Relaxed structures: Fm-3m Pt(110) on P2/c GdTaO4(001)

8 cells of Pt(110) on 3 of GdTaO4(001), with [1-10] along [010]; the film is strained by −1.9% and −2.0% in the plane and +3.6% along its normal. The learned potential PET-MAD placed the film on the substrate, for up to three pairs of terminations. DFT then relaxed up to 6 Å on each side of the interface, with the rest of the substrate held and the rest of the film rigid, and the same atoms of each slab alone.

The interface (Gd21O84Pt72Ta21), relaxed in r2SCAN+rVV10:
198
Lattice="0 5.4617 0 -15.4229 0 0 0 0 44.8" pbc="T T F"
O -15.173 2.74 6.967
O -10.032 2.74 6.967
O -4.891 2.74 6.967
O -12.047 5.14 7.15
O -6.906 5.14 7.15
O -1.765 5.14 7.15
Ta -10.941 3.945 8.014
Ta -5.8 3.945 8.014
Ta -0.659 3.945 8.014
Gd -13.541 1.294 8.067
Gd -8.4 1.294 8.067
Gd -3.26 1.294 8.067
O -14.756 5.08 8.764
O -9.615 5.08 8.764
O -4.474 5.08 8.764
O -12.261 2.975 9.104
O -7.12 2.975 9.104
O -1.979 2.975 9.104
O -14.933 2.45 9.57
O -9.792 2.45 9.57
O -4.651 2.45 9.57
O -12.327 0.409 9.834
O -7.186 0.409 9.834
O -2.045 0.409 9.834
Gd -13.729 4.163 10.649
Gd -8.588 4.163 10.649
Gd -3.448 4.163 10.649
Ta -11.141 1.624 10.659
Ta -6 1.624 10.659
Ta -0.859 1.624 10.659
O -15.132 0.396 11.457
O -9.991 0.396 11.457
O -4.85 0.396 11.457
O -12.494 2.407 11.873
O -7.353 2.407 11.873
O -2.212 2.407 11.873
O -15.253 3.023 12.077
O -10.112 3.023 12.077
O -4.971 3.023 12.077
O -12.641 5.005 12.499
O -7.5 5.005 12.499
O -2.359 5.005 12.499
Gd -14.03 1.283 13.282
Gd -8.889 1.283 13.282
Gd -3.748 1.283 13.282
Ta -11.46 3.785 13.282
Ta -6.319 3.785 13.282
Ta -1.178 3.785 13.282
O -15.419 5.005 14.064
O -10.278 5.005 14.064
O -5.137 5.005 14.064
O -10.435 2.394 14.649
O -5.294 2.394 14.649
O -0.153 2.394 14.649
O -12.794 3.068 14.56
O -7.653 3.068 14.56
O -2.512 3.068 14.56
O -12.951 0.457 15.144
O -7.81 0.457 15.144
O -2.669 0.457 15.144
Ta -11.769 1.676 15.927
Ta -6.628 1.676 15.927
Ta -1.487 1.676 15.927
Gd -14.34 4.179 15.927
Gd -9.199 4.179 15.927
Gd -4.058 4.179 15.927
O -10.588 0.457 16.709
O -5.447 0.457 16.709
O -0.306 0.457 16.709
O -13.103 2.394 17.204
O -7.962 2.394 17.204
O -2.821 2.394 17.204
O -10.745 3.068 17.294
O -5.604 3.068 17.294
O -0.463 3.068 17.294
O -13.26 5.005 17.789
O -8.119 5.005 17.789
O -2.978 5.005 17.789
Gd -14.649 1.283 18.572
Gd -9.508 1.283 18.572
Gd -4.367 1.283 18.572
Ta -12.079 3.785 18.572
Ta -6.938 3.785 18.572
Ta -1.797 3.785 18.572
O -10.897 5.005 19.354
O -5.756 5.005 19.354
O -0.615 5.005 19.354
O -13.42 3.041 19.797
O -8.275 3.035 19.802
O -3.136 3.039 19.793
O -11.049 2.392 19.978
O -5.899 2.417 19.987
O -0.76 2.418 20.007
O -13.565 0.414 20.421
O -8.403 0.42 20.426
O -3.25 0.42 20.445
Ta -7.232 1.636 21.213
Ta -12.424 1.655 21.204
Ta -2.102 1.652 21.237
Gd -9.798 4.147 21.202
Gd -14.969 4.179 21.25
Gd -4.667 4.17 21.238
O -6.051 0.438 22.01
O -11.317 0.371 22.063
O -0.93 0.453 22.082
O -13.742 2.473 22.325
O -3.429 2.499 22.347
O -8.563 2.432 22.376
O -11.277 3.017 22.661
O -6.18 2.999 22.772
O -0.986 3.034 22.802
O -8.755 4.988 23.103
O -13.894 5.048 23.17
O -3.657 5.035 23.171
Gd -10.062 1.23 23.814
Ta -12.527 3.944 23.828
Gd -4.944 1.293 23.922
Ta -7.559 3.778 23.922
Ta -2.364 3.886 23.889
Gd -15.12 1.311 23.971
O -6.51 5.213 24.587
O -1.181 5.187 24.662
O -13.15 2.456 24.771
O -3.28 2.52 24.825
O -11.326 5.006 24.761
O -8.734 2.703 24.914
Pt -2.041 2.489 26.428
Pt -2.314 5.215 26.408
Pt -6.129 2.548 26.494
Pt -9.989 5.252 26.51
Pt -10.002 2.529 26.567
Pt -13.853 5.231 26.647
Pt -6.101 5.26 26.585
Pt -13.885 2.509 26.676
Pt -4.141 1.178 27.809
Pt -4.149 3.871 27.839
Pt -0.368 1.131 27.95
Pt -11.883 1.157 27.923
Pt -8.069 1.158 27.875
Pt -8.062 3.896 27.908
Pt -11.889 3.89 27.955
Pt -0.361 3.894 27.96
Pt -6.11 2.524 29.336
Pt -2.293 2.523 29.348
Pt -6.104 5.263 29.273
Pt -2.304 5.254 29.331
Pt -13.83 2.523 29.388
Pt -9.958 2.526 29.389
Pt -13.823 5.259 29.439
Pt -9.959 5.261 29.383
Pt -11.89 1.169 30.81
Pt -8.024 1.157 30.786
Pt -4.208 1.16 30.763
Pt -0.365 1.161 30.792
Pt -11.889 3.89 30.816
Pt -8.023 3.896 30.792
Pt -4.207 3.896 30.774
Pt -0.363 3.888 30.803
Pt -13.833 2.526 32.233
Pt -9.977 2.526 32.233
Pt -6.121 2.526 32.233
Pt -2.265 2.526 32.233
Pt -13.833 5.257 32.233
Pt -9.977 5.257 32.233
Pt -6.121 5.257 32.233
Pt -2.265 5.257 32.233
Pt -11.905 1.16 33.654
Pt -8.05 1.16 33.654
Pt -4.194 1.16 33.654
Pt -0.338 1.16 33.654
Pt -11.905 3.891 33.654
Pt -8.05 3.891 33.654
Pt -4.194 3.891 33.654
Pt -0.338 3.891 33.654
Pt -13.833 2.525 35.101
Pt -9.977 2.525 35.101
Pt -6.122 2.525 35.101
Pt -2.266 2.525 35.101
Pt -13.833 5.256 35.101
Pt -9.977 5.256 35.101
Pt -6.122 5.256 35.101
Pt -2.266 5.256 35.101
Pt -11.902 1.158 36.607
Pt -8.046 1.158 36.607
Pt -4.191 1.158 36.607
Pt -0.335 1.158 36.607
Pt -11.902 3.889 36.607
Pt -8.046 3.889 36.607
Pt -4.191 3.889 36.607
Pt -0.335 3.889 36.607
Pt -13.829 2.522 37.872
Pt -9.973 2.522 37.872
Pt -6.118 2.522 37.872
Pt -2.262 2.522 37.872
Pt -13.829 5.253 37.872
Pt -9.973 5.253 37.872
Pt -6.118 5.253 37.872
Pt -2.262 5.253 37.872

The strained slab of Fm-3m Pt(110) alone (Pt72), relaxed in r2SCAN+rVV10:
72
Lattice="0 5.4617 0 -15.4229 0 0 0 0 25.6" pbc="T T F"
Pt -13.835 2.563 7.184
Pt -9.98 2.563 7.184
Pt -6.124 2.563 7.184
Pt -2.268 2.563 7.184
Pt -13.835 5.294 7.184
Pt -9.98 5.294 7.184
Pt -6.124 5.294 7.184
Pt -2.268 5.294 7.184
Pt -11.908 1.198 8.449
Pt -8.052 1.198 8.449
Pt -4.197 1.198 8.449
Pt -0.341 1.198 8.449
Pt -11.908 3.929 8.449
Pt -8.052 3.929 8.449
Pt -4.197 3.929 8.449
Pt -0.341 3.929 8.449
Pt -13.836 2.564 9.959
Pt -9.981 2.564 9.959
Pt -6.125 2.564 9.959
Pt -2.269 2.564 9.959
Pt -13.836 5.295 9.959
Pt -9.981 5.295 9.959
Pt -6.125 5.295 9.959
Pt -2.269 5.295 9.959
Pt -11.909 1.199 11.363
Pt -8.053 1.199 11.363
Pt -4.198 1.199 11.363
Pt -0.342 1.199 11.363
Pt -11.909 3.93 11.363
Pt -8.053 3.93 11.363
Pt -4.198 3.93 11.363
Pt -0.342 3.93 11.363
Pt -13.837 2.565 12.805
Pt -9.981 2.565 12.805
Pt -6.126 2.565 12.805
Pt -2.27 2.565 12.805
Pt -13.837 5.296 12.805
Pt -9.981 5.296 12.805
Pt -6.126 5.296 12.805
Pt -2.27 5.296 12.805
Pt -11.91 1.199 14.226
Pt -8.054 1.199 14.226
Pt -4.198 1.199 14.226
Pt -0.343 1.199 14.226
Pt -11.91 3.93 14.226
Pt -8.054 3.93 14.226
Pt -4.198 3.93 14.226
Pt -0.343 3.93 14.226
Pt -13.838 2.564 15.673
Pt -9.982 2.564 15.673
Pt -6.126 2.564 15.673
Pt -2.27 2.564 15.673
Pt -13.838 5.295 15.673
Pt -9.982 5.295 15.673
Pt -6.126 5.295 15.673
Pt -2.27 5.295 15.673
Pt -11.907 1.197 17.179
Pt -8.051 1.197 17.179
Pt -4.195 1.197 17.179
Pt -0.339 1.197 17.179
Pt -11.907 3.928 17.179
Pt -8.051 3.928 17.179
Pt -4.195 3.928 17.179
Pt -0.339 3.928 17.179
Pt -13.834 2.561 18.444
Pt -9.978 2.561 18.444
Pt -6.122 2.561 18.444
Pt -2.266 2.561 18.444
Pt -13.834 5.292 18.444
Pt -9.978 5.292 18.444
Pt -6.122 5.292 18.444
Pt -2.266 5.292 18.444
